Relaxed structures from a DFT study of interstitial H in amorphous In-Ga oxide (In:Ga = 1:5)

They can include metastable forms and reference structures, such as a clean host or a free molecule. Learned potentials proposed many of the starting structures, and made any amorphous part.

A periodic cell (Ga60HIn12O108, charge +1), relaxed in r2SCAN:
181
Lattice="12.9408 0 0 0 12.9408 0 0 0 12.9408" pbc="T T T"
O 9.581 12.301 0.107
Ga 6.166 5.353 0.194
In 12.131 8.177 0.207
O 6.028 8.599 0.244
Ga 10.021 1.185 0.385
O 8.262 1.724 0.429
O 5.78 2.005 0.42
O 2.877 2.237 0.39
Ga 7.855 8.329 0.448
Ga 5.114 10.308 0.404
O 8.534 9.985 0.698
In 2.733 0.216 0.806
O 7.553 4.279 0.822
O 1.099 8.499 0.835
O 6.499 11.61 0.85
Ga 5.62 0.255 1.143
O 0.178 3.344 1.107
O 12.919 6.133 1.108
O 11.664 0.57 1.194
O 10.471 2.78 1.339
Ga 9.385 4.246 1.306
O 11.786 10.829 1.425
Ga 1.959 3.37 1.521
Ga 1.908 6.784 1.497
O 10.572 8.223 1.496
O 1.369 11.84 1.477
O 2.788 5.031 1.598
Ga 7.062 2.57 1.748
O 8.033 7.088 1.777
In 2.216 9.972 1.815
O 5.538 5.968 1.86
Ga 12.071 2.183 2.153
O 10.384 5.5 2.188
In 9.941 10.123 2.215
O 4.431 10.438 2.182
Ga 12.681 12.345 2.284
O 4.197 0.178 2.366
O 6.877 0.844 2.57
Ga 4.316 4.845 2.708
O 3.046 8.044 2.653
O 0.589 1.12 2.812
Ga 12.177 5.853 2.872
Ga 9.678 7.197 2.853
O 5.273 3.247 2.967
O 8.357 3.22 3.007
Ga 6.723 6.839 3.082
O 2.089 3.183 3.369
O 1.14 6.496 3.379
O 9.649 11.849 3.43
Ga 4.412 9.031 3.462
Ga 7.933 12.657 3.556
O 6.1 8.429 3.75
O 1.245 9.702 3.745
Ga 4.881 11.919 3.672
O 9.158 8.896 3.754
O 11.219 2.162 3.943
O 11.319 7.163 3.932
O 6.705 11.368 3.95
O 12.661 4.497 4.099
O 12.396 11.814 4.088
O 8.503 6.252 4.201
Ga 1.578 1.595 4.319
Ga 9.439 2.289 4.254
Ga 1.621 4.808 4.314
O 3.445 5.265 4.292
Ga 1.783 8.011 4.337
Ga 4.779 2.188 4.434
O 6.014 5.777 4.51
In 7.397 4.29 4.574
O 4.077 10.516 4.594
In 7.503 9.641 4.85
Ga 1.039 11.179 4.864
O 2.004 12.785 4.932
O 4.836 0.393 4.952
O 8.516 0.85 4.957
Ga 10.775 11.501 4.988
Ga 12.099 3.155 5.257
O 3.451 8.166 5.271
Ga 11.745 8.162 5.371
O 3.19 2.198 5.508
O 6.156 2.877 5.506
O 9.131 3.616 5.488
In 4.437 6.382 5.669
O 0.68 2.304 5.804
Ga 8.852 6.826 5.892
O 0.513 7.572 5.858
O 11.591 9.95 5.866
O 9.006 10.85 5.935
Ga 3.318 0.33 6.186
O 1.573 4.869 6.247
O 7.551 8.025 6.346
Ga 3.776 9.904 6.303
O 1.767 10.402 6.341
O 10.673 12.805 6.396
Ga 8.737 12.618 6.537
O 10.348 7.744 6.641
O 6.904 12.864 6.698
Ga 6.783 1.775 6.788
O 5.828 9.943 6.804
O 11.33 3.366 6.893
Ga 2.051 3.067 7.035
O 3.918 11.772 7.12
Ga 0.713 6.217 7.165
Ga 9.515 3.748 7.343
O 9.094 5.603 7.282
In 10.128 9.751 7.523
Ga 5.693 11.72 7.487
H 12.702 9.347 7.619
O 4.439 6.475 7.674
O 8.105 2.634 7.821
O 2.594 1.167 7.878
O 3.698 3.545 7.931
Ga 6.904 8.842 7.872
O 3.34 9.114 7.982
Ga 1.838 10.133 8.127
O 5.765 1.835 8.313
O 12.055 6.145 8.267
Ga 10.884 12.788 8.26
Ga 10.243 6.608 8.386
O 0.222 9.189 8.46
O 8.287 9.896 8.489
O 9.008 12.715 8.468
Ga 12.058 3.052 8.614
O 0.928 3.405 8.596
Ga 4.537 4.924 8.719
O 1.623 6.785 8.675
O 11.224 11.071 8.799
O 11.851 1.175 9.012
Ga 3.34 7.457 8.951
Ga 4.101 1.945 9.056
O 6.367 4.701 9.099
O 10.407 3.741 9.16
O 6.196 11.643 9.214
O 6.508 7.783 9.337
O 1.443 11.428 9.343
Ga 6.942 2.911 9.36
O 10.546 8.307 9.358
Ga 2.166 0.147 9.466
Ga 7.996 11.54 9.507
In 12.868 7.378 9.797
O 3.961 0.173 9.857
O 9.059 6.046 9.866
Ga 7.193 6.127 9.944
O 3.876 5.909 10.101
In 12.659 10.588 10.275
Ga 1.452 3.137 10.435
O 3.315 2.878 10.513
O 3.562 8.465 10.513
O 1.204 1.193 10.645
O 8.176 2.88 10.745
O 5.746 2.272 10.818
Ga 9.713 9.176 10.838
Ga 12.263 1.143 10.9
Ga 9.975 3.196 10.868
O 12.46 3.169 10.876
Ga 5.272 12.232 10.881
O 8.622 10.638 10.982
In 5.528 8.418 11.14
O 0.736 8.834 11.074
O 7.14 12.808 11.347
Ga 9.907 6.262 11.496
O 11.764 6.642 11.511
O 5.555 10.494 11.487
O 12.273 12.274 11.473
O 10.552 1.58 11.564
O 1.554 4.642 11.594
O 6.599 6.415 11.677
Ga 3.215 5.446 11.763
O 11.228 9.789 11.79
Ga 7.199 1.68 11.868
O 9.021 7.822 11.94
Ga 2.386 8.633 11.991
Ga 4.382 2.632 12.119
O 10.154 4.585 12.252
O 4.633 4.47 12.509
In 12.534 4.663 12.499
O 4.403 12.831 12.548
Ga 7.95 11.49 12.602
O 2.798 6.95 12.718
Ga 11.206 11.506 12.755
O 3.227 9.994 12.884

A periodic cell (Ga60HIn12O108, charge +1), relaxed in HSE06:
181
Lattice="12.9408 0 0 0 12.9408 0 0 0 12.9408" pbc="T T T"
O 9.595 12.301 0.084
Ga 6.174 5.345 0.2
In 12.132 8.154 0.208
O 6.048 8.609 0.212
Ga 10.036 1.184 0.373
O 8.277 1.716 0.411
O 5.793 1.999 0.44
O 2.886 2.227 0.422
Ga 7.866 8.332 0.444
Ga 5.111 10.301 0.393
O 8.557 9.983 0.692
In 2.767 0.209 0.828
O 7.572 4.274 0.814
O 1.089 8.497 0.824
O 6.505 11.589 0.83
Ga 5.646 0.24 1.143
O 0.179 3.347 1.121
O 12.916 6.126 1.106
O 11.659 0.578 1.209
O 10.462 2.782 1.336
Ga 9.404 4.262 1.272
O 11.785 10.846 1.423
Ga 1.958 3.366 1.538
Ga 1.905 6.784 1.494
O 10.591 8.223 1.501
O 1.391 11.855 1.498
O 2.785 5.027 1.613
Ga 7.108 2.545 1.73
O 8.031 7.1 1.777
In 2.214 9.967 1.795
O 5.558 5.943 1.878
Ga 12.06 2.189 2.159
O 10.382 5.505 2.183
In 9.956 10.115 2.206
O 4.423 10.423 2.166
Ga 12.687 12.353 2.285
O 4.231 0.155 2.365
O 6.92 0.82 2.545
O 3.042 8.046 2.644
Ga 4.309 4.845 2.721
O 0.565 1.129 2.837
Ga 9.674 7.196 2.85
Ga 12.173 5.86 2.872
O 8.335 3.212 3.023
O 5.251 3.255 3.013
Ga 6.732 6.837 3.093
O 2.076 3.188 3.385
O 1.138 6.504 3.375
O 9.655 11.818 3.435
Ga 4.411 9.037 3.45
Ga 7.951 12.643 3.558
O 6.097 8.429 3.744
O 9.155 8.897 3.733
O 1.273 9.714 3.732
Ga 4.893 11.925 3.69
O 11.2 2.2 3.945
O 11.31 7.163 3.933
O 6.711 11.369 3.962
O 12.66 4.517 4.107
O 12.405 11.8 4.086
O 8.492 6.253 4.198
Ga 1.559 1.604 4.336
Ga 9.424 2.301 4.268
Ga 1.619 4.82 4.32
O 3.44 5.282 4.301
Ga 1.787 8.02 4.323
Ga 4.763 2.205 4.471
O 6.022 5.79 4.538
In 7.36 4.273 4.567
O 4.093 10.515 4.591
In 7.515 9.634 4.826
O 8.538 0.833 4.949
Ga 1.056 11.185 4.85
O 1.995 12.799 4.941
O 4.816 0.405 4.955
Ga 10.783 11.495 4.986
Ga 12.095 3.173 5.255
O 3.45 8.172 5.26
Ga 11.733 8.154 5.375
O 3.174 2.204 5.53
O 6.148 2.873 5.537
O 9.083 3.614 5.502
In 4.435 6.402 5.663
O 0.667 2.318 5.813
O 0.505 7.575 5.845
Ga 8.835 6.824 5.889
O 11.57 9.938 5.864
O 8.991 10.843 5.935
Ga 3.308 0.333 6.194
O 1.558 4.875 6.253
O 7.546 8.038 6.334
Ga 3.78 9.912 6.303
O 1.774 10.414 6.332
O 10.671 12.782 6.396
Ga 8.73 12.608 6.529
O 10.329 7.75 6.639
O 6.902 12.883 6.711
Ga 6.777 1.788 6.827
O 5.812 9.944 6.828
O 11.308 3.364 6.883
Ga 2.046 3.076 7.041
O 3.925 11.776 7.113
Ga 0.71 6.235 7.16
Ga 9.501 3.757 7.346
O 9.096 5.612 7.282
In 10.118 9.756 7.514
Ga 5.696 11.722 7.491
H 12.683 9.368 7.611
O 4.424 6.467 7.664
O 8.098 2.648 7.845
O 2.601 1.16 7.89
Ga 6.903 8.843 7.865
O 3.681 3.545 7.954
O 3.323 9.108 7.973
Ga 1.827 10.127 8.112
O 5.759 1.863 8.343
O 12.052 6.173 8.257
Ga 10.881 12.773 8.253
Ga 10.241 6.622 8.378
O 0.21 9.2 8.44
O 8.287 9.888 8.481
O 9.011 12.695 8.456
Ga 12.049 3.031 8.591
O 0.914 3.388 8.599
Ga 4.536 4.926 8.713
O 1.608 6.804 8.67
O 11.222 11.06 8.796
Ga 3.331 7.453 8.944
O 11.834 1.167 9.006
Ga 4.089 1.945 9.069
O 6.362 4.715 9.112
O 10.42 3.737 9.16
O 6.207 11.659 9.213
O 6.515 7.788 9.338
O 1.44 11.423 9.327
Ga 6.937 2.931 9.383
O 10.543 8.307 9.361
Ga 2.173 0.134 9.467
Ga 8.001 11.524 9.495
In 12.857 7.398 9.785
O 3.963 0.17 9.868
O 9.062 6.054 9.863
Ga 7.197 6.136 9.954
O 3.851 5.893 10.088
In 12.665 10.594 10.268
Ga 1.449 3.123 10.435
O 3.311 2.855 10.535
O 3.577 8.439 10.511
O 1.197 1.183 10.625
O 8.188 2.872 10.745
O 5.755 2.292 10.846
Ga 9.725 9.176 10.845
Ga 12.265 1.139 10.889
Ga 9.984 3.194 10.863
O 12.47 3.159 10.896
Ga 5.277 12.231 10.885
O 0.752 8.845 11.041
O 8.62 10.627 10.975
In 5.535 8.428 11.126
O 7.136 12.805 11.357
Ga 9.927 6.266 11.479
O 11.78 6.65 11.506
O 5.526 10.491 11.472
O 12.273 12.269 11.464
O 10.563 1.584 11.56
O 1.561 4.622 11.598
O 6.597 6.408 11.681
Ga 3.213 5.44 11.757
O 11.244 9.784 11.786
Ga 7.206 1.673 11.863
O 9.038 7.817 11.941
Ga 2.387 8.624 11.973
Ga 4.386 2.635 12.14
O 10.17 4.593 12.239
O 4.632 4.476 12.516
In 12.559 4.652 12.5
Ga 7.964 11.488 12.597
O 4.412 12.828 12.558
O 2.772 6.939 12.707
Ga 11.214 11.498 12.747
O 3.221 9.977 12.877

A periodic cell (Ga60HIn12O108, net moment 1 μB), relaxed in r2SCAN:
181
Lattice="12.9408 0 0 0 12.9408 0 0 0 12.9408" pbc="T T T"
O 9.591 12.323 0.068
Ga 6.187 5.371 0.206
In 12.187 8.227 0.19
O 6.037 8.635 0.269
Ga 10.028 1.201 0.394
O 5.797 2.045 0.429
O 2.876 2.244 0.354
Ga 5.143 10.334 0.439
O 8.273 1.744 0.458
Ga 7.85 8.357 0.519
O 8.552 10.014 0.694
In 2.752 0.227 0.784
O 7.586 4.306 0.819
O 1.128 8.515 0.912
O 6.514 11.64 0.881
O 0.16 3.345 1.071
O 0.011 6.138 1.093
Ga 5.635 0.292 1.153
O 11.662 0.595 1.204
O 10.457 2.782 1.391
Ga 9.401 4.265 1.372
O 11.813 10.852 1.387
Ga 1.942 3.381 1.459
O 2.798 5.03 1.513
Ga 1.927 6.814 1.484
O 10.616 8.239 1.488
O 1.381 11.87 1.457
Ga 7.066 2.611 1.78
O 8.062 7.1 1.824
In 2.265 10.011 1.816
O 5.592 5.982 1.878
Ga 12.073 2.207 2.167
O 10.428 5.523 2.213
In 9.984 10.147 2.194
O 4.457 10.463 2.223
Ga 12.691 12.369 2.26
O 4.203 0.199 2.36
O 6.879 0.882 2.587
Ga 4.341 4.821 2.586
O 3.108 8.082 2.649
O 0.59 1.155 2.809
O 5.318 3.253 2.926
Ga 12.235 5.9 2.872
Ga 9.735 7.229 2.874
O 8.364 3.28 3.044
Ga 6.755 6.853 3.142
O 2.14 3.191 3.302
O 1.203 6.519 3.338
O 9.657 11.887 3.386
Ga 4.451 9.047 3.538
Ga 7.947 12.682 3.55
O 6.17 8.485 3.724
O 9.216 8.926 3.733
O 1.289 9.766 3.701
Ga 4.893 11.916 3.672
O 11.245 2.248 3.977
O 11.389 7.201 3.95
O 6.727 11.388 3.953
O 12.747 4.553 4.11
O 3.535 5.311 4.144
O 12.379 11.852 4.056
Ga 1.724 4.82 4.231
O 8.58 6.278 4.241
Ga 1.596 1.639 4.301
Ga 9.459 2.325 4.275
Ga 1.858 8.07 4.265
Ga 4.811 2.188 4.392
O 6.09 5.855 4.63
O 4.103 10.539 4.65
In 7.43 4.339 4.655
In 7.58 9.673 4.832
Ga 1.019 11.227 4.82
O 4.855 0.404 4.93
O 8.532 0.88 4.95
O 2.006 12.826 4.899
Ga 10.758 11.511 4.975
Ga 12.12 3.256 5.285
O 3.513 8.177 5.251
Ga 11.842 8.186 5.411
O 3.219 2.215 5.464
O 6.17 2.877 5.488
O 9.17 3.642 5.531
In 4.372 6.324 5.684
O 0.718 2.399 5.782
O 0.674 7.704 5.78
O 11.582 9.976 5.808
Ga 8.94 6.874 5.922
O 9.048 10.89 5.895
O 1.942 4.928 6.142
Ga 3.33 0.338 6.154
O 1.735 10.487 6.302
O 7.657 8.107 6.35
Ga 3.715 9.958 6.378
O 10.685 12.838 6.388
Ga 8.743 12.627 6.528
O 10.476 7.689 6.698
O 6.903 12.858 6.671
Ga 6.762 1.769 6.789
O 11.374 3.521 6.929
O 5.755 9.918 6.911
Ga 2.108 3.084 7.007
Ga 0.918 6.235 6.961
O 3.935 11.811 7.117
O 9.001 5.643 7.347
Ga 9.508 3.774 7.391
Ga 5.7 11.724 7.503
In 10.314 9.726 7.586
O 4.413 6.481 7.695
O 2.601 1.168 7.838
O 8.044 2.696 7.811
O 3.734 3.523 7.923
Ga 6.966 8.888 7.876
O 3.085 9.072 7.936
H 12.059 5.708 7.973
Ga 1.437 9.921 7.982
O 5.754 1.792 8.319
Ga 10.856 12.845 8.251
O 8.328 10.023 8.369
O 8.978 12.841 8.454
O 0.958 3.439 8.553
Ga 9.977 6.659 8.575
O 1.572 6.76 8.642
O 12.831 9.134 8.57
Ga 12.075 3.067 8.657
Ga 4.485 4.926 8.744
O 11.679 5.953 8.858
Ga 3.295 7.482 8.948
O 11.095 11.166 8.905
O 11.885 1.187 8.988
Ga 4.082 1.905 9.054
O 6.304 4.691 9.149
O 10.342 3.599 9.156
O 1.345 11.38 9.182
O 6.224 11.707 9.229
Ga 2.134 0.059 9.368
Ga 6.912 2.9 9.369
O 6.583 7.821 9.356
O 10.272 8.333 9.392
Ga 8.039 11.567 9.45
In 12.891 7.43 9.81
O 3.917 0.143 9.854
O 8.956 5.934 10.017
Ga 7.111 6.117 9.993
O 3.811 5.92 10.108
In 12.636 10.577 10.243
Ga 1.477 3.136 10.397
O 3.333 2.899 10.493
O 3.598 8.496 10.498
O 1.226 1.178 10.566
O 5.731 2.233 10.816
O 8.137 2.903 10.777
O 12.491 3.184 10.805
Ga 12.291 1.141 10.872
Ga 9.935 3.199 10.893
Ga 9.639 9.202 10.921
Ga 5.285 12.267 10.875
O 8.54 10.648 10.972
In 5.559 8.475 11.144
O 0.734 8.826 11.206
O 7.133 12.846 11.39
O 5.567 10.536 11.513
O 12.31 12.284 11.469
O 10.593 1.614 11.585
O 1.569 4.625 11.608
Ga 9.9 6.278 11.583
O 11.739 6.709 11.55
O 6.512 6.459 11.698
Ga 3.219 5.453 11.793
O 11.197 9.811 11.778
Ga 7.19 1.701 11.905
O 8.974 7.818 12
Ga 2.433 8.665 11.986
Ga 4.385 2.632 12.106
O 10.199 4.578 12.275
O 4.657 4.472 12.515
In 12.537 4.694 12.469
O 4.43 12.889 12.54
Ga 7.94 11.521 12.596
O 2.833 6.984 12.718
Ga 11.214 11.528 12.724
O 3.264 10.027 12.891

A periodic cell (Ga60HIn12O108, net moment 1 μB), relaxed in HSE06:
181
Lattice="12.9408 0 0 0 12.9408 0 0 0 12.9408" pbc="T T T"
O 9.599 12.33 0.05
Ga 6.185 5.369 0.21
In 12.194 8.212 0.182
O 6.056 8.647 0.24
Ga 10.036 1.207 0.385
O 5.799 2.032 0.441
O 2.886 2.232 0.379
Ga 5.138 10.333 0.427
O 8.282 1.752 0.451
Ga 7.861 8.363 0.508
O 8.578 10.014 0.678
In 2.78 0.222 0.812
O 7.588 4.305 0.822
O 1.116 8.503 0.927
O 6.523 11.619 0.867
O 0.168 3.339 1.079
O 0.007 6.121 1.095
Ga 5.655 0.273 1.151
O 11.655 0.601 1.218
O 10.457 2.789 1.384
Ga 9.4 4.266 1.371
O 11.81 10.868 1.378
Ga 1.946 3.376 1.473
O 2.8 5.024 1.54
Ga 1.92 6.806 1.487
O 10.639 8.239 1.487
O 1.401 11.879 1.474
Ga 7.079 2.596 1.775
O 8.061 7.117 1.821
In 2.261 10.001 1.804
O 5.603 5.968 1.89
Ga 12.067 2.21 2.171
O 10.42 5.525 2.211
In 9.999 10.139 2.178
O 4.451 10.455 2.212
Ga 12.696 12.372 2.26
O 4.232 0.182 2.363
O 6.912 0.862 2.565
Ga 4.343 4.822 2.608
O 3.107 8.081 2.649
O 0.57 1.156 2.83
Ga 12.231 5.901 2.873
Ga 9.736 7.23 2.866
O 5.31 3.25 2.953
O 8.354 3.276 3.051
Ga 6.765 6.856 3.143
O 2.129 3.188 3.316
O 1.206 6.518 3.338
O 9.66 11.856 3.385
Ga 4.449 9.054 3.527
Ga 7.962 12.67 3.546
O 6.163 8.479 3.73
O 9.215 8.928 3.707
O 1.321 9.775 3.7
Ga 4.902 11.918 3.684
O 11.383 7.199 3.947
O 11.232 2.279 3.977
O 6.734 11.387 3.958
O 12.746 4.564 4.113
O 12.387 11.83 4.052
Ga 1.724 4.823 4.235
O 3.538 5.308 4.167
O 8.569 6.284 4.238
Ga 1.58 1.641 4.314
Ga 9.451 2.333 4.285
Ga 1.859 8.072 4.259
Ga 4.804 2.197 4.42
In 7.412 4.327 4.647
O 6.096 5.853 4.63
O 4.117 10.536 4.65
In 7.596 9.668 4.802
Ga 1.034 11.229 4.816
O 4.841 0.411 4.932
O 8.552 0.865 4.935
O 1.998 12.834 4.91
Ga 10.76 11.501 4.969
O 3.511 8.181 5.246
Ga 12.121 3.268 5.285
Ga 11.832 8.175 5.413
O 3.21 2.216 5.479
O 6.171 2.874 5.506
O 9.135 3.639 5.541
In 4.391 6.354 5.669
O 0.707 2.4 5.79
O 0.666 7.702 5.765
O 11.554 9.961 5.805
Ga 8.923 6.875 5.919
O 9.033 10.889 5.886
O 1.915 4.917 6.144
Ga 3.323 0.342 6.16
O 7.647 8.12 6.337
O 1.736 10.492 6.306
Ga 3.719 9.966 6.38
O 10.683 12.821 6.376
Ga 8.738 12.623 6.515
O 10.456 7.695 6.693
O 6.902 12.881 6.685
Ga 6.759 1.786 6.824
O 11.36 3.521 6.922
O 5.737 9.925 6.938
Ga 2.101 3.092 7.009
Ga 0.903 6.236 6.953
O 3.941 11.818 7.112
O 9.003 5.654 7.346
Ga 9.501 3.786 7.395
Ga 5.702 11.731 7.507
In 10.291 9.731 7.572
O 4.406 6.474 7.677
O 8.042 2.71 7.833
O 2.609 1.162 7.851
O 3.716 3.524 7.941
Ga 6.958 8.891 7.867
O 3.088 9.072 7.934
H 12.048 5.708 8
Ga 1.449 9.929 7.988
Ga 10.86 12.832 8.233
O 5.748 1.825 8.345
O 8.317 10.024 8.355
O 8.987 12.822 8.438
Ga 12.068 3.057 8.642
O 0.946 3.425 8.555
Ga 9.974 6.678 8.568
O 1.569 6.766 8.631
O 12.857 9.135 8.591
Ga 4.489 4.928 8.731
O 11.672 5.988 8.867
Ga 3.292 7.475 8.934
O 11.114 11.155 8.874
O 11.863 1.186 8.98
Ga 4.07 1.91 9.063
O 10.352 3.613 9.155
O 6.303 4.708 9.156
O 1.353 11.378 9.191
O 6.234 11.735 9.228
Ga 2.142 0.055 9.376
Ga 6.909 2.923 9.39
O 6.582 7.829 9.355
O 10.248 8.353 9.377
Ga 8.041 11.56 9.435
In 12.912 7.433 9.812
O 3.92 0.149 9.87
O 8.955 5.955 10.014
Ga 7.113 6.13 9.999
O 3.792 5.904 10.091
In 12.638 10.575 10.233
Ga 1.47 3.125 10.395
O 1.214 1.173 10.55
O 3.324 2.882 10.512
O 3.605 8.465 10.496
O 5.738 2.264 10.842
O 8.15 2.895 10.776
O 12.493 3.176 10.814
Ga 12.286 1.139 10.858
Ga 9.946 3.201 10.888
Ga 9.645 9.207 10.921
Ga 5.287 12.266 10.882
O 8.544 10.654 10.961
In 5.561 8.483 11.133
O 0.74 8.821 11.21
O 7.12 12.851 11.408
O 11.752 6.719 11.548
O 5.543 10.53 11.495
O 12.302 12.28 11.45
O 10.6 1.62 11.582
O 1.565 4.613 11.607
Ga 9.919 6.282 11.568
O 6.505 6.456 11.7
Ga 3.21 5.447 11.778
O 11.206 9.812 11.767
Ga 7.193 1.705 11.906
O 8.989 7.818 11.996
Ga 2.438 8.648 11.976
Ga 4.386 2.643 12.121
O 10.216 4.586 12.258
O 4.647 4.482 12.521
In 12.547 4.677 12.475
Ga 7.952 11.525 12.59
O 4.433 12.853 12.562
O 2.804 6.966 12.713
Ga 11.216 11.526 12.711
O 3.261 9.998 12.892

A periodic cell (Ga60HIn12O108, charge -1), relaxed in r2SCAN:
181
Lattice="12.9408 0 0 0 12.9408 0 0 0 12.9408" pbc="T T T"
O 9.602 12.334 0.028
Ga 6.205 5.368 0.208
In 12.176 8.238 0.201
O 6.042 8.634 0.263
Ga 10.045 1.206 0.414
O 5.803 2.03 0.43
O 2.884 2.242 0.36
Ga 5.133 10.326 0.431
O 8.283 1.73 0.46
Ga 7.853 8.365 0.541
O 8.556 10.023 0.725
In 2.754 0.231 0.797
O 7.593 4.294 0.818
O 1.121 8.523 0.901
O 6.51 11.624 0.873
O 0.136 3.333 1.064
O 0.03 6.132 1.12
Ga 5.639 0.277 1.155
O 11.639 0.599 1.266
Ga 9.415 4.28 1.345
Ga 1.92 3.388 1.438
O 11.814 10.857 1.381
O 10.432 2.775 1.454
O 2.795 5.028 1.481
Ga 1.927 6.823 1.496
O 10.617 8.236 1.512
O 1.379 11.882 1.472
Ga 7.079 2.599 1.784
O 8.057 7.099 1.845
In 2.266 10.014 1.81
O 5.605 5.969 1.881
Ga 12.063 2.222 2.214
O 10.428 5.525 2.226
In 9.999 10.142 2.212
O 4.454 10.456 2.22
Ga 12.687 12.373 2.279
O 4.209 0.192 2.365
Ga 4.341 4.794 2.542
O 6.888 0.862 2.584
O 3.103 8.091 2.639
O 0.581 1.165 2.841
O 5.318 3.235 2.912
Ga 12.242 5.903 2.885
Ga 9.731 7.223 2.9
O 8.338 3.276 3.066
Ga 6.75 6.838 3.174
O 2.154 3.197 3.282
O 1.21 6.536 3.353
O 9.659 11.873 3.404
Ga 4.452 9.032 3.544
Ga 7.951 12.672 3.565
O 6.179 8.491 3.706
O 9.22 8.922 3.744
O 1.312 9.792 3.699
Ga 4.899 11.906 3.675
O 11.249 2.28 4.033
O 11.395 7.195 3.963
O 6.728 11.377 3.955
O 12.769 4.539 4.089
O 3.543 5.321 4.076
O 12.37 11.839 4.065
Ga 1.739 4.827 4.227
Ga 1.593 1.677 4.319
Ga 9.453 2.328 4.28
O 8.577 6.277 4.273
Ga 1.861 8.091 4.28
Ga 4.804 2.178 4.38
In 7.409 4.34 4.672
O 6.068 5.859 4.672
O 4.108 10.531 4.652
In 7.581 9.656 4.842
Ga 1.021 11.243 4.826
O 4.845 0.397 4.929
O 1.981 12.857 4.925
O 8.537 0.872 4.956
Ga 10.75 11.487 4.999
O 3.533 8.164 5.244
Ga 12.107 3.317 5.345
Ga 11.864 8.167 5.429
O 3.226 2.225 5.463
O 6.153 2.862 5.488
O 9.142 3.629 5.545
In 4.281 6.251 5.71
O 0.749 2.504 5.785
O 0.713 7.779 5.787
O 11.574 9.96 5.816
O 9.026 10.865 5.914
Ga 8.961 6.849 5.969
O 2.069 5.023 6.129
Ga 3.322 0.351 6.166
O 1.746 10.513 6.306
O 7.666 8.086 6.354
Ga 3.718 9.953 6.379
O 10.674 12.799 6.404
Ga 8.743 12.607 6.541
H 12.401 5.668 6.688
O 10.509 7.662 6.713
O 6.897 12.84 6.657
Ga 6.741 1.746 6.785
Ga 0.861 6.233 6.927
O 5.766 9.909 6.916
Ga 2.117 3.152 7.021
O 11.35 3.567 6.975
O 3.94 11.818 7.115
Ga 9.494 3.724 7.397
O 9.022 5.617 7.381
Ga 5.702 11.715 7.505
In 10.337 9.666 7.61
O 4.424 6.481 7.716
O 8.018 2.663 7.811
O 2.587 1.191 7.85
O 3.771 3.522 7.909
Ga 6.967 8.854 7.876
O 3.085 9.081 7.938
Ga 1.432 9.923 7.975
O 5.743 1.75 8.326
Ga 10.854 12.833 8.28
O 8.352 9.941 8.416
O 8.955 12.8 8.46
O 1.004 3.599 8.554
Ga 10.121 6.497 8.616
O 1.534 6.784 8.574
O 12.824 9.138 8.551
Ga 12.079 3.825 8.77
Ga 4.486 4.924 8.769
Ga 3.255 7.465 8.928
O 11.041 11.124 8.937
O 11.849 1.17 8.975
O 11.765 5.782 9.005
Ga 4.072 1.896 9.053
O 10.245 3.631 9.175
O 6.302 4.67 9.179
O 1.331 11.393 9.178
O 6.226 11.683 9.231
Ga 2.091 0.089 9.373
Ga 6.906 2.869 9.375
O 6.566 7.799 9.357
O 10.359 8.241 9.421
Ga 8.044 11.515 9.449
In 12.829 7.398 9.779
O 3.884 0.135 9.867
Ga 7.128 6.109 9.991
O 3.749 5.897 10.112
O 8.958 5.932 10.05
In 12.626 10.567 10.234
Ga 1.469 3.173 10.38
O 3.332 2.9 10.485
O 3.582 8.472 10.485
O 1.192 1.244 10.565
O 12.455 3.373 10.722
Ga 12.251 1.135 10.757
O 5.723 2.206 10.82
O 8.137 2.847 10.782
Ga 9.928 3.197 10.905
Ga 9.653 9.171 10.895
Ga 5.269 12.253 10.87
O 8.533 10.61 10.984
In 5.544 8.456 11.14
O 0.723 8.794 11.17
O 7.12 12.82 11.4
O 5.535 10.519 11.5
O 12.321 12.284 11.461
O 10.674 1.681 11.644
Ga 9.896 6.282 11.61
O 11.724 6.716 11.636
O 1.595 4.585 11.68
O 6.499 6.449 11.692
Ga 3.224 5.449 11.826
O 11.192 9.803 11.782
Ga 7.185 1.672 11.914
O 8.964 7.826 12.015
Ga 2.414 8.657 11.97
Ga 4.383 2.627 12.101
O 10.162 4.576 12.314
O 4.673 4.463 12.523
In 12.537 4.723 12.475
O 4.424 12.871 12.548
Ga 7.952 11.51 12.601
O 2.839 6.994 12.728
Ga 11.223 11.525 12.71
O 3.25 10.02 12.88
